Relaxed point defects in CaSnTeO6 (P312)

Each is one defect in a periodic cell, named by the atoms that it adds and removes. Nearby atoms may have rearranged, and its site needn't be the most stable one. Unless it was free, the lattice is the bulk crystal's, which may come from another functional.

Te in place of one Ca atom (Ca7O48Sn8Te9, charge +3, atomic moments summing to 0.9 μB), loosely relaxed in r2SCAN:
72
Lattice="0 0 -10.0131 -5.2821 -9.1489 0 -10.5642 0 0" pbc="T T T"
Ca -7.923 -4.584 -10.004
Ca -2.664 -4.584 -10.004
Ca -5.294 -0.03 -10.004
Te -0.011 -0.016 -10.006
O -12.521 -9.086 -8.657
O -7.059 -9.101 -8.722
O -14.916 -7.666 -8.722
O -7.029 -6.314 -8.656
O -12.176 -2.946 -8.657
O -9.749 -1.58 -8.722
O -9.494 -7.528 -8.629
O -12.338 -6.344 -8.628
O -9.894 -4.474 -8.63
O -4.592 -4.5 -8.615
O -6.885 -2.952 -8.617
O -4.4 -1.742 -8.616
Sn -5.311 -6.093 -7.557
Sn -2.661 -1.569 -7.558
Sn -7.907 -1.535 -7.559
Te -13.181 -7.679 -7.542
Te -7.917 -7.591 -7.543
Sn -10.574 -6.116 -7.528
Te -10.628 -3.078 -7.543
Te -5.294 -3.065 -7.515
O -13.925 -9.088 -6.477
O -8.57 -9.076 -6.536
O -6.325 -7.528 -6.476
O -14.139 -6.369 -6.535
O -9.014 -2.901 -6.538
O -11.476 -1.73 -6.476
O -11.612 -7.55 -6.449
O -8.814 -6.299 -6.449
O -11.296 -4.501 -6.449
O -6.001 -4.505 -6.439
O -3.695 -2.955 -6.437
O -6.189 -1.734 -6.438
Ca -7.915 -4.579 -4.998
Ca -2.672 -4.578 -4.998
Ca -5.293 -0.039 -4.998
Ca -0.011 -0.016 -4.998
O -4.589 -4.506 -3.56
O -6.893 -2.957 -3.559
O -4.398 -1.735 -3.559
O -12.58 -9.075 -3.458
O -7.227 -9.089 -3.52
O -14.824 -7.528 -3.518
O -9.537 -7.549 -3.548
O -7.01 -6.371 -3.457
O -12.335 -6.298 -3.548
O -9.852 -4.5 -3.547
O -12.137 -2.901 -3.461
O -9.674 -1.728 -3.52
Te -7.971 -7.681 -2.453
Te -13.232 -7.589 -2.453
Sn -10.574 -6.115 -2.469
Te -10.523 -3.076 -2.454
Te -5.294 -3.066 -2.482
Sn -5.275 -6.093 -2.436
Sn -7.924 -1.569 -2.438
Sn -2.68 -1.536 -2.438
O -11.655 -7.527 -1.366
O -8.813 -6.347 -1.367
O -11.26 -4.474 -1.369
O -5.993 -4.501 -1.379
O -3.7 -2.956 -1.382
O -6.186 -1.743 -1.381
O -14.091 -9.099 -1.274
O -8.63 -9.088 -1.339
O -6.231 -7.67 -1.273
O -14.121 -6.314 -1.339
O -8.974 -2.946 -1.339
O -11.402 -1.581 -1.275

Te in place of one Ca atom (Ca7O48Sn8Te9, charge +1, atomic moments summing to 0.8 μB), loosely relaxed in r2SCAN:
72
Lattice="0 0 -10.0131 -5.2821 -9.1489 0 -10.5642 0 0" pbc="T T T"
Ca -2.644 -4.562 -9.995
Ca -7.973 -4.544 -10.007
Ca -5.328 -0.041 -10.004
O -7.119 -9.037 -8.67
O -14.866 -7.592 -8.692
O -12.543 -9.123 -8.598
O -9.521 -7.554 -8.609
O -12.342 -6.372 -8.6
O -7.05 -6.277 -8.612
O -9.878 -4.542 -8.582
O -4.563 -4.505 -8.592
O -12.13 -2.972 -8.605
O -6.85 -2.962 -8.579
O -9.62 -1.817 -8.574
O -4.365 -1.741 -8.61
Sn -2.599 -1.547 -7.562
Te -13.193 -7.699 -7.503
Te -7.924 -7.62 -7.542
Sn -10.576 -6.144 -7.508
Sn -5.315 -6.081 -7.525
Te -10.554 -3.102 -7.488
Te -5.255 -3.053 -7.505
Sn -7.921 -1.597 -7.462
O -8.581 -9.09 -6.495
O -6.326 -7.518 -6.462
O -14.133 -6.37 -6.493
O -13.945 -9.098 -6.432
O -11.617 -7.572 -6.422
O -8.822 -6.337 -6.427
O -11.294 -4.535 -6.421
O -5.965 -4.485 -6.41
O -8.967 -3.011 -6.384
O -3.658 -2.94 -6.438
O -11.445 -1.75 -6.435
O -6.152 -1.727 -6.417
Ca -7.919 -4.631 -4.973
Ca -2.672 -4.566 -5.009
Ca -5.249 -0.03 -4.996
Ca -0.074 -0.006 -4.993
O -7.332 -9.126 -3.64
O -9.587 -7.468 -3.6
O -12.33 -6.296 -3.606
O -4.595 -4.51 -3.571
O -9.891 -4.449 -3.574
O -6.919 -2.982 -3.569
O -12.191 -2.928 -3.572
O -4.454 -1.764 -3.586
O -9.697 -1.684 -3.571
O -12.542 -9.08 -3.519
O -14.818 -7.544 -3.542
O -6.96 -6.32 -3.545
Te -8.05 -7.657 -2.496
Te -13.204 -7.595 -2.506
Sn -5.271 -6.105 -2.455
Sn -10.61 -6.047 -2.478
Te -5.32 -3.085 -2.489
Te -10.596 -3.014 -2.499
Sn -7.95 -1.562 -2.493
Sn -2.709 -1.544 -2.496
O -11.644 -7.517 -1.41
O -14.058 -6.266 -1.418
O -8.927 -6.246 -1.361
O -6.012 -4.52 -1.384
O -11.326 -4.429 -1.411
O -3.726 -2.974 -1.408
O -9.021 -2.914 -1.392
O -6.228 -1.763 -1.396
O -11.477 -1.631 -1.423
O -3.491 -0.003 -1.407
O -13.993 -9.045 -1.328
O -5.913 -7.631 -1.059
Te -15.73 -8.982 -0.042

Te in place of one Sn atom (Ca8O48Sn7Te9, charge +2), loosely relaxed in r2SCAN:
72
Lattice="0 0 -10.0131 -5.2821 -9.1489 0 -10.5642 0 0" pbc="T T T"
O -12.543 -9.055 -8.611
O -7.193 -9.029 -8.578
O -9.495 -7.485 -8.612
O -4.33 -7.42 -8.573
O -12.358 -6.29 -8.576
O -6.901 -6.268 -8.573
O -4.619 -4.617 -8.573
O -9.859 -4.489 -8.6
O -6.862 -2.983 -8.576
O -12.159 -2.943 -8.6
O -4.374 -1.762 -8.614
O -9.672 -1.723 -8.601
Te -13.189 -7.634 -7.512
Te -7.942 -7.638 -7.513
Sn -10.566 -6.078 -7.512
Te -5.282 -6.103 -7.514
Te -10.563 -3.052 -7.513
Te -5.281 -3.031 -7.513
Sn -7.944 -1.538 -7.512
Sn -2.621 -1.539 -7.513
O -6.237 -7.419 -6.454
O -3.665 -6.268 -6.452
O -5.947 -4.617 -6.455
O -8.587 -9.057 -6.412
O -13.937 -9.028 -6.449
O -11.637 -7.483 -6.411
O -8.772 -6.293 -6.45
O -11.269 -4.487 -6.425
O -3.701 -2.985 -6.45
O -8.968 -2.944 -6.425
O -6.19 -1.763 -6.413
O -11.456 -1.723 -6.427
Ca -7.964 -4.566 -4.936
Ca -13.176 -4.545 -4.935
Ca -10.552 -0.042 -4.936
Ca -5.283 -0.002 -4.945
O -12.509 -9.059 -3.596
O -7.222 -9.059 -3.594
O -14.798 -7.511 -3.6
O -9.512 -7.512 -3.596
O -12.314 -6.301 -3.595
O -7.028 -6.302 -3.598
O -9.874 -4.489 -3.594
O -4.583 -4.487 -3.599
O -12.153 -2.929 -3.593
O -6.874 -2.941 -3.595
O -9.664 -1.735 -3.594
O -4.389 -1.731 -3.596
Te -13.21 -7.623 -2.507
Te -7.919 -7.623 -2.506
Sn -10.563 -6.106 -2.506
Sn -5.282 -6.1 -2.506
Te -10.563 -3.052 -2.507
Te -5.282 -3.056 -2.506
Sn -7.919 -1.524 -2.506
Sn -2.646 -1.524 -2.506
O -13.907 -9.059 -1.418
O -8.619 -9.059 -1.415
O -11.616 -7.511 -1.416
O -6.33 -7.511 -1.413
O -14.101 -6.303 -1.413
O -8.814 -6.302 -1.416
O -11.254 -4.489 -1.418
O -5.981 -4.487 -1.413
O -8.975 -2.93 -1.418
O -3.69 -2.941 -1.417
O -11.464 -1.737 -1.419
O -6.176 -1.732 -1.415
Ca -13.165 -4.566 -0.077
Ca -7.952 -4.545 -0.077
Ca -10.576 -0.042 -0.077
Ca -5.282 -0.001 -0.067

Sn in place of one O atom (Ca8O47Sn9Te8, charge +2), loosely relaxed in r2SCAN:
72
Lattice="0 0 -10.0131 -5.2821 -9.1489 0 -10.5642 0 0" pbc="T T T"
Ca -7.948 -4.656 -10
O -7.255 -0.148 -8.993
O -4.342 -7.322 -8.916
O -12.119 -6.293 -8.786
O -7.235 -9.044 -8.622
O -6.825 -3.046 -8.643
O -12.125 -2.947 -8.607
O -9.705 -1.663 -8.563
O -4.365 -1.738 -8.628
O -9.515 -7.538 -8.484
O -6.995 -6.279 -8.545
O -9.829 -4.514 -8.516
O -4.482 -4.485 -8.525
Te -13.209 -7.688 -8.129
Sn -7.883 -1.635 -7.679
Sn -2.62 -1.52 -7.563
Te -7.866 -7.612 -7.481
Te -10.558 -3.074 -7.491
Te -5.248 -3.048 -7.519
Sn -5.241 -6.069 -7.44
Sn -10.533 -6.139 -7.35
O -6.201 -1.645 -6.529
O -8.469 -9.076 -6.378
O -6.216 -7.578 -6.445
O -8.724 -6.304 -6.355
O -11.283 -4.489 -6.39
O -5.974 -4.432 -6.401
O -8.948 -2.883 -6.426
O -3.713 -2.826 -6.387
O -11.481 -1.778 -6.424
O -14.115 -6.207 -6.288
O -11.475 -7.527 -6.175
Sn -13.377 -7.98 -5.314
Ca -7.902 -4.537 -4.99
Ca -2.69 -4.399 -4.999
Ca -5.016 -0.1 -5.016
Ca -0.342 -0.197 -4.925
O -7.348 -9.073 -3.57
O -9.557 -7.534 -3.569
O -12.42 -6.413 -3.631
O -7.054 -6.318 -3.601
O -9.891 -4.476 -3.623
O -4.596 -4.49 -3.561
O -6.887 -2.917 -3.571
O -12.145 -2.848 -3.612
O -4.376 -1.768 -3.554
O -12.473 -9.018 -3.474
O -14.781 -7.563 -3.527
O -9.667 -1.697 -3.548
Sn -10.591 -6.093 -2.562
Te -7.961 -7.611 -2.487
Sn -5.325 -6.083 -2.5
Te -10.576 -3.051 -2.507
Te -5.307 -3.056 -2.471
Sn -7.936 -1.55 -2.441
Sn -2.667 -1.538 -2.432
Te -13.227 -7.622 -2.302
O -11.334 -4.505 -1.49
O -8.595 -9.048 -1.368
O -6.348 -7.512 -1.435
O -14.132 -6.252 -1.372
O -8.866 -6.297 -1.422
O -6.021 -4.49 -1.401
O -8.999 -2.973 -1.395
O -3.72 -2.944 -1.374
O -11.478 -1.759 -1.387
O -6.176 -1.71 -1.397
O -13.955 -9.079 -1.339
O -11.608 -7.458 -1.343
Ca -2.625 -4.487 -0.006
Ca -5.144 -0.018 -0.016
Ca -0.135 -0.018 -0.038

Sn in place of one O atom (Ca8O47Sn9Te8, charge +4), loosely relaxed in r2SCAN:
72
Lattice="0 0 -10.0131 -5.2821 -9.1489 0 -10.5642 0 0" pbc="T T T"
O -12.138 -6.244 -8.778
O -7.211 -9.069 -8.662
O -14.786 -7.449 -8.686
O -12.114 -2.954 -8.662
O -6.835 -3.003 -8.66
O -4.392 -1.743 -8.656
O -12.555 -9.105 -8.639
O -9.493 -7.549 -8.558
O -6.994 -6.319 -8.617
O -4.506 -4.497 -8.559
O -9.775 -4.437 -8.595
O -9.695 -1.621 -8.539
Te -13.117 -7.494 -7.851
Sn -7.894 -1.652 -7.629
Sn -2.632 -1.544 -7.633
Te -7.851 -7.652 -7.532
Sn -10.412 -6.059 -7.51
Sn -5.3 -6.058 -7.504
Te -10.566 -3.052 -7.526
Te -5.26 -3.048 -7.538
O -6.206 -7.571 -6.473
O -11.644 -7.501 -6.496
O -13.982 -6.267 -6.479
O -11.251 -4.521 -6.465
O -6.203 -1.666 -6.499
O -8.458 -9.098 -6.43
O -8.719 -6.338 -6.407
O -5.966 -4.453 -6.417
O -8.98 -2.875 -6.411
O -3.72 -2.83 -6.424
O -11.535 -1.823 -6.441
Sn -13.383 -7.954 -5.129
Ca -7.927 -4.569 -5.009
Ca -2.636 -4.297 -5.017
Ca -4.929 -0.2 -5.019
Ca -0.475 -0.253 -4.931
O -12.483 -6.505 -3.717
O -9.95 -4.47 -3.681
O -7.46 -9.098 -3.597
O -14.797 -7.666 -3.568
O -9.613 -7.539 -3.602
O -7.084 -6.358 -3.641
O -4.571 -4.55 -3.583
O -6.884 -2.976 -3.606
O -12.162 -2.788 -3.641
O -4.37 -1.83 -3.579
O -9.682 -1.687 -3.566
O -12.515 -9.062 -3.545
Sn -10.598 -6.083 -2.596
Te -8.006 -7.627 -2.503
Sn -5.369 -6.119 -2.546
Te -5.307 -3.103 -2.5
Te -10.611 -3.05 -2.538
Sn -7.946 -1.631 -2.481
Sn -2.699 -1.54 -2.397
Te -13.239 -7.672 -2.259
O -11.409 -4.521 -1.566
O -6.36 -7.565 -1.488
O -8.883 -6.286 -1.459
O -8.66 -9.044 -1.369
O -11.61 -7.453 -1.374
O -14.2 -6.335 -1.374
O -6.018 -4.528 -1.43
O -9.033 -3.017 -1.431
O -3.746 -2.964 -1.378
O -11.49 -1.767 -1.39
O -6.194 -1.74 -1.442
O -8.595 -0.005 -1.306
Ca -2.651 -4.485 -0.05
Ca -7.922 -4.639 -0.049
Ca -5.219 -0.04 -0.021
Ca -0.09 -0.035 -0.044

Sn in place of one O atom (Ca8O47Sn9Te8, charge +6), loosely relaxed in r2SCAN:
72
Lattice="0 0 -10.0131 -5.2821 -9.1489 0 -10.5642 0 0" pbc="T T T"
O -14.837 -7.496 -8.755
O -7.302 -9.096 -8.681
O -12.147 -6.222 -8.746
O -6.804 -3.112 -8.748
O -4.392 -1.849 -8.706
O -7.339 -0.026 -8.667
O -7.103 -6.369 -8.639
O -9.783 -4.385 -8.602
O -12.134 -2.957 -8.639
O -9.61 -7.6 -8.514
O -4.455 -4.608 -8.509
O -9.754 -1.587 -8.476
Te -13.156 -7.539 -8.004
Sn -7.913 -1.819 -7.733
Sn -5.413 -6.12 -7.554
Sn -10.38 -6.007 -7.571
Te -5.262 -3.119 -7.562
Sn -2.676 -1.563 -7.633
Te -7.927 -7.706 -7.522
Te -10.618 -3.048 -7.486
O -6.254 -1.735 -6.588
O -11.876 -7.795 -6.485
O -6.263 -7.631 -6.507
O -14.098 -6.635 -6.486
O -11.309 -4.589 -6.467
O -8.537 -9.138 -6.431
O -8.776 -6.37 -6.397
O -5.995 -4.512 -6.445
O -9.016 -2.909 -6.403
O -3.772 -2.832 -6.427
O -11.612 -1.875 -6.376
Ca -7.932 -4.568 -4.994
Ca -4.965 -0.292 -5.003
Sn -13.113 -7.445 -4.926
Ca -2.641 -4.019 -4.924
Ca -0.442 -0.264 -4.906
O -7.089 -6.351 -3.666
O -6.817 -2.906 -3.688
O -4.237 -1.911 -3.653
O -7.465 -9.099 -3.632
O -12.489 -8.896 -3.615
O -14.698 -7.566 -3.618
O -9.648 -7.523 -3.576
O -4.547 -4.566 -3.602
O -9.879 -4.427 -3.61
O -12.052 -2.72 -3.595
O -12.423 -6.217 -3.532
O -9.633 -1.639 -3.55
Sn -5.385 -6.092 -2.559
Te -7.996 -7.636 -2.539
Sn -10.52 -6.027 -2.503
Te -5.263 -3.086 -2.549
Te -10.532 -3.005 -2.474
Sn -7.886 -1.596 -2.537
Sn -2.647 -1.525 -2.376
Te -13.234 -7.629 -2.149
O -6.323 -7.584 -1.551
O -6.119 -1.654 -1.551
O -11.306 -4.467 -1.465
O -6.024 -4.479 -1.473
O -8.623 -9.041 -1.377
O -8.821 -6.317 -1.423
O -8.94 -2.94 -1.405
O -3.731 -2.947 -1.393
O -11.598 -7.423 -1.3
O -3.674 -6.316 -1.308
O -11.456 -1.753 -1.341
O -8.574 -0.01 -1.315
Ca -7.922 -4.652 -0.104
Ca -2.649 -4.422 -0.063
Ca -5.163 -0.101 -0.043
Ca -0.151 -0.039 -0.049

Sn in place of one O atom (Ca8O47Sn9Te8, charge -2), loosely relaxed in r2SCAN:
72
Lattice="0 0 -10.0131 -5.2821 -9.1489 0 -10.5642 0 0" pbc="T T T"
Ca -7.938 -4.547 -9.958
Ca -2.646 -4.531 -9.985
Ca -0.081 -0.085 -9.998
O -12.481 -8.936 -9.341
O -4.386 -7.441 -8.776
O -12.215 -6.219 -8.695
O -9.754 -1.849 -8.667
O -7.229 -9.063 -8.622
O -6.988 -6.266 -8.554
O -9.885 -4.588 -8.593
O -4.592 -4.443 -8.579
O -12.202 -2.978 -8.603
O -4.388 -1.706 -8.594
O -9.473 -7.539 -8.548
O -6.922 -2.883 -8.519
Te -13.167 -7.794 -8.057
Te -7.863 -7.607 -7.504
Te -10.573 -3.123 -7.547
Te -5.316 -3.022 -7.491
Sn -2.633 -1.532 -7.537
Sn -10.563 -6.162 -7.414
Sn -5.202 -6.068 -7.435
Sn -8.011 -1.463 -7.317
O -11.454 -1.765 -6.457
O -8.487 -9.066 -6.389
O -6.248 -7.56 -6.442
O -8.732 -6.297 -6.401
O -11.319 -4.51 -6.437
O -6.023 -4.462 -6.414
O -9.022 -3.086 -6.427
O -3.685 -2.889 -6.429
O -11.372 -7.595 -6.277
O -6.077 -1.733 -6.343
O -3.591 -6.006 -6.249
Sn -13.344 -7.721 -5.114
Ca -7.903 -4.583 -5.018
Ca -2.653 -4.364 -5.001
Ca -5.081 -0.117 -4.984
Ca -0.251 -0.093 -4.924
O -12.292 -6.243 -3.888
O -9.877 -4.471 -3.666
O -7.313 -9.05 -3.566
O -9.518 -7.533 -3.602
O -4.478 -7.539 -3.597
O -7.07 -6.274 -3.569
O -6.844 -3.04 -3.568
O -12.131 -2.814 -3.636
O -4.343 -1.801 -3.554
O -9.66 -1.737 -3.629
O -7.006 -0.095 -3.597
O -4.524 -4.503 -3.5
Sn -10.636 -6.098 -2.653
Sn -7.889 -1.567 -2.558
Te -7.961 -7.575 -2.478
Sn -5.302 -6.121 -2.467
Te -10.553 -3.053 -2.547
Te -5.277 -3.089 -2.452
Sn -2.642 -1.521 -2.447
Te -13.215 -7.681 -2.05
O -8.856 -6.227 -1.469
O -11.358 -4.479 -1.548
O -8.96 -3.02 -1.487
O -8.606 -9.046 -1.395
O -6.393 -7.521 -1.381
O -6.01 -4.502 -1.377
O -3.68 -2.925 -1.354
O -6.161 -1.765 -1.399
O -11.448 -1.749 -1.417
O -11.39 -7.374 -1.263
O -8.789 -0.17 -1.346
O -3.7 -6.237 -1.155
Ca -5.128 -0.023 -0.028

Sn in place of one O atom (Ca8O47Sn9Te8, charge +3, atomic moments summing to 0.8 μB), loosely relaxed in r2SCAN:
72
Lattice="0 0 -10.0131 -5.2821 -9.1489 0 -10.5642 0 0" pbc="T T T"
O -7.274 -0.155 -8.992
O -4.32 -7.381 -8.844
O -6.791 -3.124 -8.752
O -12.179 -6.41 -8.707
O -4.375 -1.744 -8.674
O -7.241 -9.033 -8.644
O -6.987 -6.287 -8.568
O -9.876 -4.524 -8.563
O -12.168 -2.961 -8.621
O -9.75 -1.686 -8.618
O -9.513 -7.536 -8.504
O -4.436 -4.502 -8.521
Te -13.234 -7.797 -8.016
Sn -7.902 -1.758 -7.838
Te -5.249 -3.056 -7.568
Sn -2.635 -1.503 -7.604
Te -7.865 -7.605 -7.494
Sn -5.245 -6.068 -7.464
Te -10.599 -3.089 -7.519
Sn -10.531 -6.14 -7.387
O -6.268 -1.665 -6.629
O -6.21 -7.567 -6.454
O -8.964 -2.89 -6.488
O -8.47 -9.067 -6.4
O -8.729 -6.29 -6.382
O -11.305 -4.508 -6.411
O -5.971 -4.429 -6.434
O -3.763 -2.75 -6.398
O -11.505 -1.788 -6.446
O -14.078 -6.166 -6.306
O -11.478 -7.56 -6.212
Sn -13.262 -7.671 -5.154
Ca -5.009 -0.202 -5.062
Ca -7.906 -4.53 -5.021
Ca -2.726 -4.249 -5.022
Ca -0.346 -0.203 -4.938
O -9.897 -4.491 -3.652
O -7.363 -9.108 -3.596
O -9.599 -7.579 -3.597
O -12.465 -6.389 -3.631
O -7.085 -6.339 -3.638
O -4.598 -4.516 -3.574
O -6.863 -2.919 -3.612
O -12.133 -2.845 -3.62
O -4.343 -1.817 -3.576
O -9.665 -1.714 -3.574
O -12.528 -8.996 -3.53
O -14.792 -7.582 -3.542
Sn -10.587 -6.105 -2.591
Te -7.983 -7.645 -2.529
Sn -5.367 -6.089 -2.528
Te -10.572 -3.069 -2.521
Te -5.3 -3.071 -2.481
Sn -7.934 -1.583 -2.485
Sn -2.66 -1.564 -2.418
Te -13.265 -7.65 -2.252
O -6.366 -7.53 -1.478
O -8.883 -6.339 -1.453
O -11.337 -4.53 -1.517
O -8.599 -9.07 -1.385
O -11.626 -7.455 -1.362
O -14.19 -6.29 -1.357
O -6.047 -4.496 -1.428
O -8.986 -3.004 -1.426
O -3.72 -2.979 -1.376
O -11.464 -1.781 -1.391
O -6.172 -1.693 -1.446
O -13.958 -9.134 -1.341
Ca -0.158 -0.013 -0.058
Ca -7.975 -4.72 -0.037
Ca -13.175 -4.544 -0.009
Ca -5.147 -0.001 -0.034

Sn in place of one O atom (Ca8O47Sn9Te8, charge +1, atomic moments summing to 0.8 μB), loosely relaxed in r2SCAN:
72
Lattice="0 0 -10.0131 -5.2821 -9.1489 0 -10.5642 0 0" pbc="T T T"
Ca -2.645 -4.489 -10.004
Ca -7.933 -4.578 -9.944
O -7.226 -0.07 -9.128
O -4.356 -7.331 -8.931
O -12.112 -6.281 -8.826
O -7.228 -9.063 -8.624
O -9.85 -4.567 -8.55
O -4.559 -4.455 -8.56
O -12.15 -2.974 -8.612
O -9.715 -1.765 -8.607
O -4.374 -1.728 -8.613
O -9.505 -7.567 -8.492
O -6.999 -6.281 -8.548
O -6.9 -2.926 -8.547
Te -13.19 -7.718 -8.209
Sn -2.622 -1.544 -7.559
Te -7.858 -7.627 -7.489
Sn -5.231 -6.059 -7.451
Te -10.555 -3.111 -7.519
Te -5.296 -3.021 -7.497
Sn -7.95 -1.492 -7.466
Sn -10.539 -6.159 -7.38
O -6.205 -7.582 -6.459
O -8.451 -9.088 -6.373
O -8.725 -6.325 -6.365
O -11.313 -4.521 -6.422
O -5.995 -4.444 -6.401
O -8.994 -2.995 -6.411
O -3.699 -2.87 -6.412
O -11.474 -1.797 -6.44
O -6.119 -1.659 -6.422
O -3.576 -6.12 -6.272
O -11.444 -7.535 -6.184
Sn -13.378 -7.891 -5.373
Ca -7.905 -4.555 -5.006
Ca -2.686 -4.38 -5.009
Ca -5.011 -0.083 -5.012
Ca -0.32 -0.195 -4.947
O -7.324 -9.058 -3.563
O -9.539 -7.523 -3.554
O -12.414 -6.412 -3.636
O -7.039 -6.307 -3.577
O -9.899 -4.487 -3.623
O -6.884 -2.935 -3.564
O -12.143 -2.84 -3.618
O -4.37 -1.765 -3.555
O -9.664 -1.708 -3.562
O -12.471 -9.033 -3.472
O -14.803 -7.553 -3.497
O -4.584 -4.492 -3.544
Te -7.946 -7.598 -2.467
Sn -10.59 -6.095 -2.542
Sn -5.311 -6.084 -2.467
Te -10.574 -3.054 -2.516
Te -5.299 -3.058 -2.47
Sn -7.932 -1.552 -2.448
Sn -2.659 -1.528 -2.44
Te -13.227 -7.633 -2.319
O -11.345 -4.496 -1.494
O -13.979 -9.087 -1.367
O -8.588 -9.046 -1.37
O -11.601 -7.474 -1.363
O -6.342 -7.515 -1.408
O -14.105 -6.255 -1.365
O -8.854 -6.279 -1.407
O -6.008 -4.484 -1.383
O -8.996 -2.98 -1.412
O -3.71 -2.93 -1.374
O -11.472 -1.758 -1.397
O -6.173 -1.721 -1.4
Ca -0.109 -0.064 -0.012
Ca -5.131 -0.04 -0.015

Sn in place of one O atom (Ca8O47Sn9Te8, charge +5, atomic moments summing to 0.8 μB), loosely relaxed in r2SCAN:
72
Lattice="0 0 -10.0131 -5.2821 -9.1489 0 -10.5642 0 0" pbc="T T T"
O -4.311 -7.446 -8.77
O -7.288 -0.102 -8.829
O -7.277 -9.062 -8.672
O -12.215 -6.372 -8.695
O -6.809 -3.127 -8.748
O -4.398 -1.805 -8.702
O -7.066 -6.329 -8.605
O -9.851 -4.477 -8.58
O -12.164 -2.974 -8.636
O -9.575 -7.58 -8.522
O -4.458 -4.56 -8.509
O -9.769 -1.651 -8.548
Te -13.223 -7.714 -7.931
Sn -7.924 -1.796 -7.787
Te -5.267 -3.088 -7.567
Sn -2.664 -1.534 -7.643
Te -7.917 -7.661 -7.515
Sn -10.49 -6.096 -7.49
Sn -5.357 -6.095 -7.516
Te -10.625 -3.086 -7.503
O -6.277 -1.707 -6.607
O -6.256 -7.596 -6.48
O -8.511 -9.113 -6.427
O -11.663 -7.664 -6.369
O -14.065 -6.431 -6.41
O -8.789 -6.35 -6.389
O -11.331 -4.569 -6.434
O -5.98 -4.476 -6.43
O -9.008 -2.906 -6.444
O -3.782 -2.775 -6.422
O -11.587 -1.858 -6.408
Sn -13.091 -7.413 -4.965
Ca -7.932 -4.559 -5.018
Ca -2.675 -4.046 -4.969
Ca -4.969 -0.274 -5.03
Ca -0.422 -0.247 -4.938
O -7.087 -6.355 -3.669
O -6.823 -2.912 -3.673
O -7.435 -9.117 -3.627
O -12.503 -8.895 -3.64
O -14.693 -7.552 -3.626
O -9.634 -7.539 -3.576
O -4.559 -4.552 -3.594
O -9.871 -4.445 -3.609
O -12.072 -2.769 -3.593
O -4.26 -1.89 -3.626
O -9.642 -1.661 -3.567
O -12.422 -6.218 -3.518
Sn -5.38 -6.093 -2.562
Te -7.985 -7.651 -2.546
Sn -10.523 -6.044 -2.507
Te -5.27 -3.085 -2.525
Te -10.535 -3.02 -2.481
Sn -7.894 -1.589 -2.545
Sn -2.646 -1.548 -2.377
Te -13.242 -7.628 -2.18
O -6.321 -7.582 -1.551
O -11.295 -4.478 -1.458
O -6.038 -4.489 -1.466
O -6.131 -1.655 -1.536
O -8.609 -9.054 -1.381
O -8.819 -6.333 -1.43
O -3.722 -2.974 -1.382
O -8.94 -2.949 -1.416
O -11.447 -1.751 -1.358
O -11.603 -7.436 -1.324
O -3.675 -6.32 -1.319
O -8.599 -0.007 -1.349
Ca -7.953 -4.68 -0.066
Ca -2.638 -4.504 -0.025
Ca -5.157 -0.058 -0.039
Ca -0.149 -0.023 -0.047

Sn in place of one O atom (Ca8O47Sn9Te8, charge -1, atomic moments summing to 0.8 μB), loosely relaxed in r2SCAN:
72
Lattice="0 0 -10.0131 -5.2821 -9.1489 0 -10.5642 0 0" pbc="T T T"
Ca -7.928 -4.521 -9.959
Ca -2.653 -4.509 -9.988
Ca -0.072 -0.097 -9.994
O -12.496 -9.066 -9.151
O -4.373 -7.408 -8.811
O -12.203 -6.246 -8.728
O -7.229 -9.064 -8.638
O -7.003 -6.269 -8.561
O -9.879 -4.588 -8.589
O -4.597 -4.456 -8.576
O -12.168 -2.966 -8.631
O -9.708 -1.814 -8.606
O -4.38 -1.729 -8.618
O -9.503 -7.559 -8.534
O -6.94 -2.866 -8.488
Te -13.186 -7.752 -8.035
Sn -2.627 -1.544 -7.563
Te -7.873 -7.619 -7.518
Te -10.566 -3.125 -7.542
Te -5.316 -3.02 -7.498
Sn -10.568 -6.169 -7.411
Sn -5.223 -6.066 -7.435
Sn -8.006 -1.451 -7.226
O -6.25 -7.567 -6.46
O -11.333 -4.52 -6.455
O -11.469 -1.786 -6.45
O -8.476 -9.083 -6.407
O -8.747 -6.322 -6.399
O -6.009 -4.459 -6.405
O -9.027 -3.106 -6.405
O -3.681 -2.899 -6.449
O -6.057 -1.711 -6.355
O -11.406 -7.575 -6.22
O -3.599 -6.078 -6.214
Sn -13.244 -7.643 -5.049
Ca -7.912 -4.607 -5.016
Ca -2.645 -4.336 -5.01
Ca -5.031 -0.12 -4.998
Ca -0.295 -0.108 -4.944
O -12.261 -6.194 -3.871
O -7.088 -0.091 -3.786
O -4.44 -7.53 -3.723
O -7.339 -9.062 -3.563
O -9.542 -7.542 -3.564
O -7.08 -6.298 -3.584
O -9.869 -4.464 -3.642
O -6.853 -3.026 -3.596
O -12.137 -2.825 -3.616
O -4.338 -1.803 -3.568
O -9.685 -1.708 -3.62
O -4.529 -4.503 -3.533
Sn -10.617 -6.087 -2.61
Sn -7.898 -1.543 -2.606
Te -7.962 -7.588 -2.466
Sn -5.301 -6.128 -2.533
Te -5.285 -3.087 -2.479
Te -10.554 -3.046 -2.534
Sn -2.65 -1.527 -2.43
Te -13.212 -7.653 -2.027
O -11.343 -4.477 -1.519
O -8.953 -2.983 -1.488
O -6.172 -1.726 -1.457
O -8.607 -9.048 -1.371
O -6.351 -7.538 -1.424
O -8.844 -6.239 -1.441
O -6.012 -4.509 -1.414
O -3.704 -2.93 -1.359
O -11.452 -1.749 -1.403
O -8.713 -0.138 -1.306
O -11.435 -7.376 -1.215
O -3.706 -6.245 -1.186
Ca -5.157 -0.047 -0.009
